Relaxed crystal structures

CeCuAl (P-62m), relaxed in PBE:
{"group": "P-62m", "cell": {"a": 6.993, "c": 4.234}, "sites": [["Ce", "3f", 0.4235, 0, 0], ["Cu", "1a", 0, 0, 0], ["Cu", "2d", "1/3", "2/3", 0.5], ["Al", "3g", 0.767, 0, 0.5]]}

Ce3CuGa2Al3 (P-62m), relaxed in PBE:
{"group": "P-62m", "cell": {"a": 7.142, "c": 4.325}, "sites": [["Ce", "3f", 0.4093, 0, 0], ["Cu", "1a", 0, 0, 0], ["Ga", "2d", "1/3", "2/3", 0.5], ["Al", "3g", 0.7714, 0, 0.5]]}

Ce3CuZn2Al3 (P-62m), relaxed in PBE:
{"group": "P-62m", "cell": {"a": 7.073, "c": 4.345}, "sites": [["Ce", "3f", 0.4167, 0, 0], ["Cu", "1a", 0, 0, 0], ["Zn", "2d", "1/3", "2/3", 0.5], ["Al", "3g", 0.7698, 0, 0.5]]}

CeCuGa (P-62m), relaxed in PBE:
{"group": "P-62m", "cell": {"a": 6.954, "c": 4.223}, "sites": [["Ce", "3f", 0.4247, 0, 0], ["Cu", "1a", 0, 0, 0], ["Cu", "2d", "1/3", "2/3", 0.5], ["Ga", "3g", 0.7616, 0, 0.5]]}
